Relaxed crystal structures

NbOI2 (C2), relaxed in HSE06+D3:
{"group": "C2", "cell": {"a": 14.859, "b": 3.868, "c": 7.427, "beta": 105.49}, "sites": [["Nb", "4c", 0.0008, 0, 0.2927], ["O", "4c", 0.0013, 0.4681, 0.2873], ["I", "4c", 0.1304, 0.9585, 0.0679], ["I", "4c", 0.1581, 0.9634, 0.5878]]}

TaOI2 (C2/m), relaxed in HSE06+D3:
{"group": "C2/m", "cell": {"a": 14.954, "b": 3.842, "c": 7.389, "beta": 105.45}, "sites": [["Ta", "4i", 0.0008, 0, 0.2942], ["O", "4i", 0.0011, 0.5, 0.2863], ["I", "4i", 0.1297, 0, 0.0683], ["I", "4i", 0.1585, 0, 0.5886]]}

Al2CO (I-42d), relaxed in HSE06+D3:
{"group": "I-42d", "cell": {"a": 4.367, "c": 9.116}, "sites": [["C", "4a", 0, 0, 0], ["O", "4b", 0, 0, 0.5], ["Al", "8d", 0.2408, 0.25, 0.125]]}

Al2CO (Pmc21), relaxed in HSE06+D3:
{"group": "Pmc2_1", "cell": {"a": 3.259, "b": 5.297, "c": 4.99}, "sites": [["Al", "2a", 0, 0.344, -0.0008], ["Al", "2b", 0.5, 0.8323, 0], ["C", "2a", 0, 0.3095, 0.3826], ["O", "2b", 0.5, 0.829, 0.381]]}

Al2CO (P-4m2), relaxed in HSE06+D3:
{"group": "P-4m2", "cell": {"a": 3.262, "c": 4.046}, "sites": [["C", "1a", 0, 0, 0], ["O", "1c", 0.5, 0.5, 0.5], ["Al", "2g", 0, 0.5, 0.2417]]}

Sc2CO (R-3m), relaxed in HSE06+D3:
{"group": "R-3m", "cell": {"a": 3.197, "c": 15.627}, "sites": [["C", "3a", 0, 0, 0], ["O", "3b", 0, 0, 0.5], ["Sc", "6c", 0, 0, 0.2536]]}

Sc2CO (I41/amd), relaxed in HSE06+D3:
{"group": "I4_1/amd", "origin": 1, "cell": {"a": 4.496, "c": 9.073}, "sites": [["C", "4a", 0, 0, 0], ["O", "4b", 0, 0, 0.5], ["Sc", "8e", 0, 0, 0.2451]]}

TaOF2 (C2/m), relaxed in HSE06+D3:
{"group": "C2/m", "cell": {"a": 9.715, "b": 3.808, "c": 5.907, "beta": 108.29}, "sites": [["Ta", "4i", -0.0003, 0, 0.2737], ["O", "4i", -0.0095, 0.5, 0.2526], ["F", "4i", 0.1437, 0, 0.078], ["F", "4i", 0.1714, 0, 0.5851]]}

Sn2OS (P4/nmm), relaxed in HSE06+D3:
{"group": "P4/nmm", "origin": 2, "cell": {"a": 3.833, "c": 11.263}, "sites": [["O", "2a", 0.75, 0.25, 0], ["Sn", "2c", 0.25, 0.25, 0.1004], ["S", "2c", 0.25, 0.25, 0.4155], ["Sn", "2c", 0.25, 0.25, 0.6433]]}

Pb2OS (P4/nmm), relaxed in r2SCAN+rVV10:
{"group": "P4/nmm", "origin": 2, "cell": {"a": 4.06, "c": 11.768}, "sites": [["O", "2a", 0.75, 0.25, 0], ["Pb", "2c", 0.25, 0.25, 0.0985], ["S", "2c", 0.25, 0.25, 0.4088], ["Pb", "2c", 0.25, 0.25, 0.6349]]}

Pb2OS (C2/m), relaxed in r2SCAN+rVV10:
{"group": "C2/m", "cell": {"a": 13.473, "b": 3.926, "c": 8.595, "beta": 122.21}, "sites": [["O", "4i", 0.3291, 0, 0.1308], ["Pb", "4i", 0.249, 0.5, 0.1797], ["Pb", "4i", 0.5261, 0, 0.2789], ["S", "2a", 0, 0, 0], ["S", "2c", 0, 0, 0.5]]}

Pb2OS (C2/c), relaxed in r2SCAN+rVV10:
{"group": "C2/c", "cell": {"a": 7.257, "b": 9.516, "c": 6.062, "beta": 120.75}, "sites": [["O", "4e", 0, -0.0113, 0.25], ["S", "4e", 0, 0.372, 0.25], ["Pb", "8f", 0.2273, 0.1151, 0.1857]]}

Pb2OS (P4/nmm), relaxed in HSE06+D3:
{"group": "P4/nmm", "origin": 2, "cell": {"a": 4.02, "c": 11.484}, "sites": [["O", "2a", 0.75, 0.25, 0], ["Pb", "2c", 0.25, 0.25, 0.1006], ["S", "2c", 0.25, 0.25, 0.4087], ["Pb", "2c", 0.25, 0.25, 0.6381]]}
